Relaxed structures from a DFT study of Se on Si's site at the intrinsic stacking fault on (111) in Si (Fd-3m)

They can include metastable forms, forms that only their symmetry keeps from distorting, and reference structures, such as a clean host or a free molecule. Many lattices were held, and may come from another functional. Learned potentials proposed many of the starting structures, and made any amorphous part.

A periodic cell with the fault and a point defect at one site (1 Se and 191 Si atoms), relaxed in r2SCAN:
192
Lattice="11.54 -6.6626 0 0 13.3252 0 0 0 25.1684" pbc="T T T"
Si 5.772 -3.332 2.333
Si 9.62 -3.333 2.335
Si 0.003 -0.002 2.338
Si 3.849 -0.002 2.335
Si 7.696 -0.001 2.335
Si 1.926 3.329 2.335
Si 5.774 3.331 2.332
Si 9.62 3.331 2.335
Si 0.003 6.66 2.333
Si 3.849 6.661 2.335
Si 7.697 6.661 2.335
Si 1.926 9.993 2.335
Si 7.695 -4.442 3.117
Si 1.926 -1.112 3.123
Si 5.772 -1.112 3.119
Si 9.62 -1.112 3.119
Si 0.003 2.219 3.123
Si 3.851 2.22 3.116
Si 7.697 2.22 3.119
Si 1.926 5.55 3.119
Si 5.774 5.551 3.119
Si 9.62 5.551 3.124
Si 0.003 8.881 3.117
Si 3.849 8.882 3.119
Si 7.691 -4.44 5.471
Si 1.927 -1.112 5.48
Si 5.772 -1.111 5.474
Si 9.619 -1.112 5.474
Si 0.003 2.221 5.48
Si 3.855 2.223 5.47
Si 7.697 2.22 5.474
Si 1.927 5.55 5.474
Si 5.774 5.551 5.474
Si 9.619 5.55 5.481
Si 0.003 8.876 5.471
Si 3.849 8.882 5.474
Si 9.617 -5.552 6.257
Si 3.851 -2.224 6.26
Si 7.695 -2.22 6.256
Si 1.93 1.111 6.255
Si 5.775 1.11 6.256
Si 9.619 1.107 6.257
Si 0.003 4.443 6.261
Si 3.851 4.442 6.256
Si 7.695 4.439 6.261
Si 1.927 7.77 6.257
Si 5.771 7.772 6.257
Si 0.003 11.1 6.258
Si 9.595 -5.54 8.612
Si 3.851 -2.224 8.615
Si 7.69 -2.217 8.609
Si 1.952 1.124 8.61
Si 5.779 1.112 8.609
Si 9.618 1.101 8.611
Si 0.002 4.443 8.615
Si 3.855 4.445 8.609
Si 7.693 4.439 8.615
Si 1.927 7.764 8.609
Si 5.765 7.775 8.611
Si 0.003 11.075 8.613
Si 0.004 0 9.232
Si 5.775 -3.333 9.406
Si 9.611 -3.323 9.4
Si 3.861 0 9.399
Si 7.695 -0.001 9.406
Si 1.933 3.34 9.399
Si 5.771 3.329 9.406
Si 9.615 3.319 9.4
Si 0.004 6.663 9.406
Si 3.848 6.66 9.405
Si 7.684 6.663 9.4
Si 1.93 9.981 9.4
Si 5.784 -3.338 11.777
Si 9.613 -3.295 11.765
Se 0.001 0 11.773
Si 3.88 -0.015 11.764
Si 7.693 -0.001 11.776
Si 5.762 3.325 11.778
Si 9.592 3.31 11.765
Si 1.929 3.363 11.765
Si 7.665 6.648 11.765
Si 0.003 6.673 11.777
Si 3.847 6.659 11.776
Si 1.955 9.969 11.766
Si 9.457 -5.456 12.616
Si 3.861 -2.228 12.575
Si 7.69 -2.212 12.573
Si 5.779 1.108 12.572
Si 9.613 1.103 12.571
Si 2.08 1.198 12.611
Si 3.851 4.447 12.572
Si 7.686 4.435 12.576
Si 0.003 4.453 12.575
Si 1.932 7.762 12.573
Si 5.764 7.77 12.57
Si 0.005 10.914 12.615
Si 3.854 -2.224 14.947
Si 7.696 -2.222 14.941
Si 5.772 1.108 14.941
Si 9.619 1.11 14.94
Si 0.003 4.445 14.947
Si 3.848 4.44 14.941
Si 7.692 4.438 14.947
Si 1.926 7.772 14.94
Si 5.773 7.771 14.94
Si 9.599 -5.542 14.954
Si 1.943 1.119 14.951
Si 0.003 11.08 14.953
Si 5.777 -3.335 15.73
Si 9.62 -3.323 15.735
Si 3.856 -0.006 15.734
Si 7.696 -0.001 15.728
Si 1.925 3.338 15.734
Si 5.768 3.328 15.73
Si 9.611 3.326 15.735
Si 0.002 6.666 15.73
Si 3.849 6.661 15.727
Si 7.688 6.656 15.735
Si 1.935 9.989 15.734
Si 0.001 13.323 15.703
Si 5.772 -3.334 18.085
Si 9.62 -3.33 18.087
Si 0.001 -0.002 18.072
Si 3.849 -0.004 18.086
Si 7.695 -0.002 18.082
Si 1.924 3.331 18.087
Si 5.771 3.329 18.085
Si 9.615 3.33 18.087
Si 0.002 6.662 18.085
Si 3.849 6.661 18.082
Si 7.694 6.658 18.088
Si 1.929 9.993 18.087
Si 7.696 -4.444 18.868
Si 1.923 -1.111 18.864
Si 5.774 -1.112 18.869
Si 9.618 -1.109 18.87
Si 0.002 2.217 18.864
Si 3.848 2.219 18.868
Si 7.694 2.218 18.87
Si 5.77 5.55 18.87
Si 1.926 5.553 18.869
Si 9.621 5.552 18.865
Si 0.002 8.883 18.868
Si 3.85 8.88 18.87
Si 7.696 -4.444 21.223
Si 1.924 -1.111 21.22
Si 5.773 -1.112 21.224
Si 9.619 -1.111 21.225
Si 0.002 2.217 21.22
Si 3.848 2.219 21.223
Si 7.695 2.219 21.224
Si 5.771 5.55 21.224
Si 1.926 5.551 21.224
Si 9.621 5.551 21.22
Si 0.002 8.882 21.223
Si 3.85 8.881 21.224
Si 9.62 -5.554 22.008
Si 3.849 -2.222 22.005
Si 7.696 -2.223 22.009
Si 1.925 1.108 22.007
Si 5.772 1.109 22.008
Si 9.619 1.11 22.009
Si 0.002 4.439 22.005
Si 3.848 4.439 22.009
Si 7.697 4.441 22.006
Si 1.926 7.772 22.008
Si 5.773 7.771 22.009
Si 0.003 11.103 22.007
Si 9.62 -5.554 24.363
Si 3.849 -2.222 24.361
Si 7.696 -2.223 24.364
Si 1.925 1.108 24.363
Si 5.772 1.109 24.364
Si 9.619 1.11 24.364
Si 0.002 4.439 24.361
Si 3.849 4.439 24.364
Si 7.697 4.441 24.361
Si 1.926 7.771 24.363
Si 5.773 7.771 24.364
Si 0.003 11.103 24.363
Si 5.772 -3.333 25.146
Si 9.62 -3.333 25.148
Si 0.003 -0.002 25.15
Si 3.849 -0.002 25.148
Si 7.696 -0.001 25.148
Si 1.925 3.329 25.148
Si 5.774 3.33 25.146
Si 9.62 3.331 25.148
Si 0.003 6.66 25.146
Si 3.849 6.661 25.148
Si 7.697 6.661 25.148
Si 1.926 9.993 25.148

A periodic cell with the fault and a point defect at one site (1 Se and 191 Si atoms), relaxed in r2SCAN:
192
Lattice="11.54 -6.6626 0 0 13.3252 0 0 0 25.1684" pbc="T T T"
Si 5.769 -3.331 2.326
Si 9.619 -3.332 2.332
Si 0.002 -0.002 2.337
Si 3.849 -0.002 2.332
Si 7.696 -0.001 2.332
Si 1.925 3.33 2.332
Si 5.775 3.331 2.328
Si 9.618 3.33 2.333
Si 0.002 6.657 2.327
Si 3.849 6.661 2.332
Si 7.696 6.661 2.333
Si 1.926 9.992 2.332
Si 7.692 -4.441 3.109
Si 1.926 -1.112 3.119
Si 5.772 -1.112 3.116
Si 9.619 -1.112 3.116
Si 0.003 2.219 3.119
Si 3.851 2.221 3.111
Si 7.696 2.22 3.116
Si 1.926 5.551 3.116
Si 5.773 5.55 3.116
Si 9.619 5.551 3.12
Si 0.003 8.878 3.108
Si 3.85 8.882 3.116
Si 5.775 -1.113 5.471
Si 9.618 -1.11 5.472
Si 0.001 2.222 5.475
Si 3.852 2.221 5.468
Si 7.693 2.218 5.472
Si 5.769 5.549 5.472
Si 9.617 5.55 5.476
Si 1.926 5.553 5.471
Si 0 8.875 5.466
Si 3.85 8.88 5.471
Si 7.689 8.884 5.466
Si 1.927 12.21 5.476
Si 9.611 -5.549 6.238
Si 1.928 1.11 6.24
Si 0.002 11.093 6.239
Si 3.854 -2.226 6.257
Si 7.697 -2.224 6.257
Si 5.77 1.107 6.258
Si 9.617 1.11 6.258
Si 0.002 4.446 6.257
Si 3.846 4.439 6.257
Si 7.69 4.438 6.258
Si 1.925 7.774 6.257
Si 5.772 7.769 6.258
Si 9.447 -5.447 8.565
Si 3.861 -2.23 8.61
Si 7.689 -2.211 8.609
Si 5.778 1.108 8.61
Si 9.612 1.103 8.61
Si 2.083 1.201 8.571
Si 3.851 4.445 8.609
Si 7.684 4.434 8.61
Si 0.001 4.455 8.61
Si 1.932 7.761 8.609
Si 5.762 7.769 8.61
Si 0.008 10.902 8.565
Si 5.783 -3.338 9.398
Si 9.612 -3.292 9.411
Si 3.878 -0.017 9.412
Si 7.69 -0.001 9.4
Si 5.761 3.324 9.398
Si 9.591 3.309 9.41
Si 1.926 3.364 9.412
Si 7.663 6.648 9.41
Si 0.003 6.674 9.398
Si 3.846 6.656 9.4
Si 1.956 9.967 9.41
Se 0 13.324 9.392
Si 5.774 -3.333 11.768
Si 9.612 -3.322 11.775
Si 3.861 -0.002 11.777
Si 7.694 -0.002 11.769
Si 1.93 3.34 11.777
Si 5.769 3.328 11.769
Si 9.612 3.32 11.775
Si 0.003 6.663 11.769
Si 3.848 6.659 11.769
Si 7.683 6.66 11.775
Si 1.931 9.98 11.775
Si 0.005 0 11.917
Si 9.597 -5.541 12.558
Si 7.689 -2.217 12.569
Si 1.95 1.122 12.563
Si 5.779 1.111 12.569
Si 9.618 1.102 12.567
Si 0.001 4.443 12.563
Si 3.854 4.444 12.569
Si 7.692 4.438 12.563
Si 1.927 7.763 12.569
Si 5.765 7.774 12.567
Si 0.003 11.078 12.558
Si 3.851 11.101 12.563
Si 9.617 -5.551 14.935
Si 3.85 -2.222 14.937
Si 7.694 -2.22 14.94
Si 1.931 1.112 14.94
Si 5.776 1.111 14.939
Si 9.62 1.107 14.938
Si 0.003 4.441 14.937
Si 3.852 4.443 14.94
Si 7.697 4.441 14.936
Si 1.927 7.769 14.94
Si 5.771 7.773 14.938
Si 0.004 11.099 14.935
Si 5.772 -3.332 15.728
Si 9.618 -3.33 15.726
Si 0.004 -0.001 15.713
Si 3.853 0 15.727
Si 7.697 -0.001 15.728
Si 1.929 3.333 15.727
Si 5.774 3.331 15.728
Si 9.619 3.328 15.725
Si 0.003 6.661 15.729
Si 3.851 6.662 15.728
Si 7.695 6.662 15.725
Si 1.928 9.99 15.726
Si 5.773 -3.332 18.082
Si 9.619 -3.332 18.08
Si 0.003 -0.001 18.071
Si 3.85 -0.001 18.081
Si 7.697 -0.001 18.082
Si 1.926 3.331 18.081
Si 5.773 3.33 18.082
Si 9.62 3.331 18.079
Si 0.003 6.662 18.082
Si 3.85 6.662 18.082
Si 7.696 6.662 18.079
Si 1.927 9.993 18.08
Si 7.696 -4.442 18.864
Si 1.925 -1.111 18.861
Si 5.774 -1.111 18.866
Si 9.62 -1.111 18.866
Si 0.003 2.219 18.862
Si 3.849 2.22 18.864
Si 7.697 2.221 18.865
Si 1.927 5.552 18.866
Si 5.774 5.551 18.865
Si 9.621 5.552 18.862
Si 0.003 8.883 18.864
Si 3.85 8.883 18.866
Si 7.697 -4.443 21.22
Si 1.925 -1.11 21.217
Si 5.773 -1.111 21.22
Si 9.62 -1.111 21.22
Si 0.003 2.219 21.217
Si 3.849 2.22 21.22
Si 7.697 2.22 21.22
Si 1.927 5.552 21.22
Si 5.773 5.551 21.22
Si 9.621 5.552 21.217
Si 0.003 8.883 21.22
Si 3.85 8.883 21.22
Si 9.62 -5.553 22.005
Si 3.848 -2.22 22.001
Si 7.697 -2.221 22.005
Si 1.925 1.109 22.004
Si 5.773 1.11 22.005
Si 9.62 1.11 22.005
Si 0.003 4.44 22.002
Si 3.85 4.441 22.005
Si 7.698 4.442 22.002
Si 1.927 7.772 22.005
Si 5.773 7.772 22.005
Si 0.003 11.105 22.005
Si 9.62 -5.554 24.361
Si 3.848 -2.221 24.356
Si 7.696 -2.223 24.361
Si 1.926 1.109 24.36
Si 5.772 1.109 24.36
Si 9.62 1.11 24.361
Si 0.003 4.438 24.357
Si 3.849 4.44 24.361
Si 7.697 4.441 24.358
Si 1.926 7.772 24.361
Si 5.773 7.772 24.361
Si 0.003 11.104 24.361
Si 5.77 -3.331 25.142
Si 9.62 -3.333 25.145
Si 0.003 -0.001 25.147
Si 3.849 -0.002 25.145
Si 7.697 -0.001 25.145
Si 1.925 3.33 25.145
Si 5.775 3.331 25.143
Si 9.619 3.331 25.146
Si 0.003 6.659 25.142
Si 3.85 6.661 25.145
Si 7.697 6.661 25.146
Si 1.926 9.994 25.145

A periodic cell with the fault and a point defect at one site (1 Se and 191 Si atoms), relaxed in r2SCAN:
192
Lattice="11.54 -6.6626 0 0 13.3252 0 0 0 25.1684" pbc="T T T"
Si 11.537 -6.661 2.34
Si 5.768 -3.33 2.334
Si 9.61 -3.326 2.331
Si 3.846 0.001 2.339
Si 7.691 0.002 2.334
Si 11.538 0.002 2.334
Si 1.921 3.335 2.34
Si 5.773 3.336 2.331
Si 9.615 3.333 2.335
Si 3.845 6.664 2.335
Si 7.691 6.664 2.335
Si 1.922 9.99 2.332
Si 7.69 -4.44 3.118
Si 11.536 -4.438 3.117
Si 1.922 -1.111 3.117
Si 5.77 -1.11 3.121
Si 9.614 -1.107 3.118
Si 3.847 2.224 3.116
Si 7.693 2.223 3.118
Si 11.538 2.221 3.119
Si 1.921 5.556 3.121
Si 5.769 5.555 3.119
Si 9.613 5.553 3.121
Si 3.846 8.884 3.118
Si 11.514 -4.426 5.473
Si 5.771 -1.11 5.475
Si 9.61 -1.104 5.472
Si 3.867 2.236 5.472
Si 7.697 2.224 5.473
Si 11.537 2.217 5.473
Si 1.922 5.557 5.476
Si 5.772 5.557 5.473
Si 9.612 5.552 5.475
Si 3.846 8.879 5.473
Si 7.685 8.886 5.473
Si 1.921 12.19 5.473
Si 1.921 1.113 6.103
Si 7.694 -2.22 6.262
Si 11.533 -2.209 6.257
Si 5.778 1.111 6.257
Si 9.615 1.112 6.264
Si 7.69 4.442 6.263
Si 11.532 4.435 6.257
Si 3.849 4.452 6.257
Si 1.922 7.777 6.262
Si 5.768 7.773 6.264
Si 9.604 7.774 6.257
Si 3.85 11.097 6.257
Si 7.682 -2.216 8.615
Si 11.509 -2.198 8.606
Se 1.921 1.113 8.617
Si 5.797 1.123 8.606
Si 9.615 1.112 8.617
Si 7.699 4.447 8.617
Si 11.533 4.411 8.606
Si 3.869 4.461 8.606
Si 1.92 7.764 8.616
Si 5.769 7.774 8.617
Si 9.584 7.786 8.606
Si 3.85 11.07 8.607
Si 9.604 -3.326 9.405
Si 7.696 0 9.405
Si 11.534 0.009 9.407
Si 5.776 3.336 9.406
Si 9.611 3.326 9.407
Si 3.847 6.668 9.405
Si 7.685 6.663 9.407
Si 1.92 9.984 9.405
Si 5.773 9.987 9.407
Si 4.017 -0.102 9.459
Si 1.918 3.529 9.458
Si 11.37 6.567 9.458
Si 9.61 -3.329 11.776
Si 3.859 -0.008 11.79
Si 7.689 0.003 11.774
Si 11.537 0 11.774
Si 1.92 3.348 11.789
Si 5.771 3.334 11.777
Si 9.617 3.331 11.775
Si 3.845 6.661 11.774
Si 7.692 6.665 11.775
Si 11.523 6.655 11.79
Si 1.92 9.99 11.776
Si 5.766 9.994 11.774
Si 1.921 1.111 12.55
Si 9.608 -5.546 12.572
Si 7.686 -2.217 12.565
Si 11.53 -2.217 12.571
Si 5.774 1.116 12.572
Si 9.614 1.111 12.565
Si 3.851 4.445 12.572
Si 7.696 4.445 12.565
Si 1.921 7.768 12.566
Si 5.768 7.774 12.565
Si -0.001 11.097 12.572
Si 3.843 11.096 12.571
Si 9.613 -5.55 14.944
Si 7.691 -2.219 14.938
Si 11.537 -2.219 14.943
Si 1.922 1.111 14.934
Si 5.771 1.113 14.943
Si 9.615 1.112 14.938
Si 3.847 4.444 14.943
Si 7.692 4.443 14.938
Si 11.539 4.441 14.944
Si 1.922 7.773 14.939
Si 5.768 7.774 14.938
Si 3.845 11.103 14.943
Si 5.77 -3.332 15.729
Si 9.614 -3.329 15.731
Si -0.001 0.002 15.726
Si 3.845 0.002 15.726
Si 7.694 0.001 15.729
Si 11.538 0.003 15.73
Si 1.922 3.332 15.725
Si 5.77 3.333 15.731
Si 9.614 3.332 15.73
Si 3.846 6.665 15.73
Si 7.69 6.663 15.73
Si 1.922 9.994 15.731
Si 5.769 -3.331 18.083
Si 9.615 -3.33 18.084
Si -0.001 0.001 18.081
Si 3.845 0.001 18.081
Si 7.693 0.001 18.083
Si 11.539 0.002 18.083
Si 1.922 3.332 18.08
Si 5.769 3.333 18.085
Si 9.615 3.332 18.084
Si 3.846 6.665 18.084
Si 7.692 6.663 18.084
Si 1.922 9.994 18.084
Si 7.692 -4.441 18.868
Si 1.922 -1.109 18.867
Si 5.769 -1.109 18.866
Si 9.616 -1.109 18.868
Si 0 2.222 18.866
Si 3.845 2.222 18.866
Si 7.692 2.222 18.869
Si 11.539 2.222 18.868
Si 1.922 5.553 18.866
Si 5.769 5.554 18.869
Si 9.616 5.554 18.866
Si 3.846 8.885 18.869
Si 7.692 -4.441 21.224
Si 1.922 -1.108 21.223
Si 5.768 -1.108 21.221
Si 9.616 -1.109 21.224
Si -0.001 2.222 21.222
Si 3.845 2.222 21.222
Si 7.692 2.222 21.224
Si 11.538 2.223 21.224
Si 1.922 5.554 21.221
Si 5.768 5.554 21.224
Si 9.616 5.554 21.221
Si 3.846 8.886 21.224
Si 9.616 -5.551 22.008
Si 3.845 -2.218 22.008
Si 7.692 -2.219 22.006
Si 1.922 1.112 22.01
Si 5.768 1.112 22.008
Si 9.615 1.112 22.009
Si 0 4.443 22.008
Si 3.845 4.443 22.008
Si 7.693 4.444 22.006
Si 1.922 7.774 22.006
Si 5.769 7.775 22.009
Si -0.001 11.107 22.008
Si 9.616 -5.55 24.363
Si 3.845 -2.219 24.363
Si 7.691 -2.218 24.361
Si 11.539 -2.219 24.363
Si 1.922 1.113 24.366
Si 5.768 1.113 24.363
Si 9.615 1.113 24.364
Si 3.845 4.444 24.363
Si 7.693 4.445 24.361
Si 11.538 4.444 24.364
Si 1.922 7.774 24.361
Si 5.768 7.775 24.364
Si 5.768 -3.329 25.148
Si 9.614 -3.328 25.145
Si 7.691 0.002 25.148
Si 11.539 0.002 25.148
Si 5.77 3.334 25.145
Si 9.615 3.334 25.148
Si 3.845 6.665 25.148
Si 7.693 6.665 25.148
Si 1.922 9.994 25.146
Si 11.538 -6.661 25.151
Si 3.845 0.002 25.15
Si 1.922 3.334 25.151

A periodic cell with the fault and a point defect at one site (1 Se and 191 Si atoms), relaxed in r2SCAN:
192
Lattice="11.54 -6.6626 0 0 13.3252 0 0 0 25.1684" pbc="T T T"
Si 5.776 -3.334 2.332
Si 9.615 -3.329 2.326
Si 3.852 -0.002 2.33
Si 7.699 -0.002 2.332
Si 1.926 3.334 2.33
Si 5.777 3.333 2.327
Si 9.616 3.329 2.332
Si 0.003 6.666 2.331
Si 3.849 6.665 2.332
Si 7.693 6.66 2.332
Si 1.926 9.988 2.326
Si 0.001 13.323 2.33
Si 7.699 -4.445 3.119
Si 5.776 -1.113 3.118
Si 9.623 -1.112 3.117
Si 0 2.223 3.094
Si 3.852 2.222 3.094
Si 7.694 2.218 3.118
Si 9.616 5.55 3.118
Si 1.926 5.556 3.118
Si 5.77 5.551 3.118
Si 0.002 8.887 3.119
Si 3.85 8.886 3.117
Si 1.926 12.211 3.095
Si 11.372 -4.34 5.415
Si 4.013 2.315 5.418
Si 1.929 12.017 5.417
Si 5.782 -1.117 5.475
Si 9.614 -1.103 5.47
Si 7.702 2.22 5.472
Si 9.609 5.546 5.474
Si 1.926 5.563 5.475
Si 5.774 5.556 5.472
Si 0 8.879 5.473
Si 3.853 8.874 5.47
Si 7.689 8.882 5.473
Si 7.705 -2.226 6.257
Si 11.538 -2.187 6.268
Se 1.927 1.11 6.252
Si 5.801 1.095 6.269
Si 9.618 1.11 6.258
Si 7.687 4.436 6.257
Si 11.516 4.424 6.269
Si 3.85 4.473 6.27
Si 1.927 7.783 6.257
Si 5.771 7.77 6.258
Si 9.591 7.758 6.268
Si 3.877 11.083 6.268
Si 7.693 -2.222 8.61
Si 11.534 -2.215 8.616
Si 5.781 1.111 8.617
Si 9.618 1.109 8.61
Si 3.855 4.447 8.618
Si 7.695 4.44 8.611
Si 11.538 4.431 8.617
Si 1.925 7.77 8.611
Si 5.772 7.771 8.61
Si 9.608 7.773 8.616
Si 3.851 11.093 8.616
Si 1.926 1.108 8.764
Si 9.615 -3.332 9.403
Si 3.87 -0.015 9.403
Si 7.7 -0.003 9.403
Si 5.774 3.331 9.404
Si 9.613 3.325 9.403
Si 1.924 3.355 9.402
Si 11.519 6.648 9.403
Si 0 6.667 9.404
Si 3.85 6.667 9.403
Si 7.689 6.659 9.403
Si 1.924 9.989 9.403
Si 5.776 9.987 9.403
Si 5.773 -3.334 11.774
Si 9.618 -3.333 11.774
Si 3.851 -0.004 11.776
Si 7.696 -0.003 11.774
Si 1.924 3.334 11.776
Si 5.77 3.329 11.775
Si 9.615 3.328 11.774
Si 0.001 6.664 11.774
Si 3.848 6.663 11.774
Si 7.692 6.66 11.774
Si 11.537 6.658 11.776
Si 1.925 9.993 11.774
Si 7.695 -2.223 12.567
Si 1.924 1.109 12.556
Si 5.774 1.109 12.566
Si 9.618 1.108 12.566
Si 0 4.444 12.566
Si 3.849 4.443 12.566
Si 7.693 4.44 12.566
Si 1.924 7.773 12.567
Si 5.771 7.772 12.566
Si 9.614 7.771 12.566
Si -0.001 11.1 12.566
Si 3.85 11.1 12.566
Si 9.618 -5.553 14.938
Si 3.849 -2.222 14.938
Si 7.695 -2.222 14.939
Si 1.925 1.11 14.931
Si 5.772 1.109 14.938
Si 9.619 1.11 14.937
Si 0.001 4.441 14.938
Si 3.848 4.441 14.938
Si 7.695 4.44 14.938
Si 1.925 7.773 14.939
Si 5.772 7.772 14.937
Si 0.002 11.104 14.938
Si 5.772 -3.332 15.726
Si 9.618 -3.332 15.727
Si 0.003 0 15.724
Si 3.848 0 15.724
Si 7.696 -0.001 15.726
Si 1.925 3.33 15.724
Si 5.772 3.33 15.727
Si 9.619 3.331 15.726
Si 0.002 6.662 15.726
Si 3.849 6.662 15.726
Si 7.695 6.661 15.726
Si 1.926 9.993 15.727
Si 5.772 -3.332 18.08
Si 9.618 -3.331 18.08
Si 0.003 0 18.078
Si 3.848 0 18.078
Si 7.695 0 18.079
Si 1.925 3.33 18.078
Si 5.772 3.331 18.08
Si 9.619 3.331 18.079
Si 0.002 6.662 18.08
Si 3.849 6.662 18.079
Si 7.695 6.662 18.079
Si 1.926 9.994 18.081
Si 7.695 -4.442 18.864
Si 1.926 -1.11 18.864
Si 5.771 -1.11 18.861
Si 9.619 -1.11 18.864
Si 0.002 2.221 18.864
Si 3.848 2.221 18.864
Si 7.696 2.221 18.864
Si 1.926 5.551 18.861
Si 5.772 5.552 18.864
Si 9.62 5.553 18.861
Si 0.002 8.883 18.864
Si 3.849 8.883 18.864
Si 7.696 -4.442 21.219
Si 1.926 -1.11 21.22
Si 5.771 -1.11 21.216
Si 9.619 -1.111 21.219
Si 0.003 2.22 21.219
Si 3.849 2.22 21.219
Si 7.696 2.221 21.219
Si 1.926 5.55 21.216
Si 5.773 5.552 21.219
Si 9.621 5.553 21.216
Si 0.003 8.883 21.22
Si 3.85 8.883 21.219
Si 9.62 -5.552 22.004
Si 3.85 -2.221 22.004
Si 7.694 -2.22 22
Si 1.926 1.111 22.005
Si 5.773 1.11 22.004
Si 9.619 1.11 22.004
Si 0.003 4.442 22.003
Si 3.849 4.442 22.003
Si 7.698 4.443 22
Si 1.926 7.771 22
Si 5.773 7.773 22.004
Si 0.003 11.105 22.004
Si 9.619 -5.552 24.358
Si 3.85 -2.222 24.359
Si 7.694 -2.22 24.354
Si 1.926 1.11 24.362
Si 5.774 1.111 24.359
Si 9.62 1.11 24.36
Si 0.003 4.442 24.358
Si 3.851 4.443 24.358
Si 7.7 4.444 24.354
Si 1.926 7.77 24.354
Si 5.773 7.773 24.36
Si 0.002 11.103 24.359
Si 5.774 -3.331 25.144
Si 9.617 -3.329 25.136
Si 0.003 -0.001 25.144
Si 3.851 0 25.143
Si 7.696 -0.001 25.144
Si 1.927 3.332 25.143
Si 5.777 3.334 25.137
Si 9.619 3.331 25.144
Si 0.004 6.663 25.144
Si 3.849 6.663 25.144
Si 7.697 6.662 25.144
Si 1.927 9.99 25.136
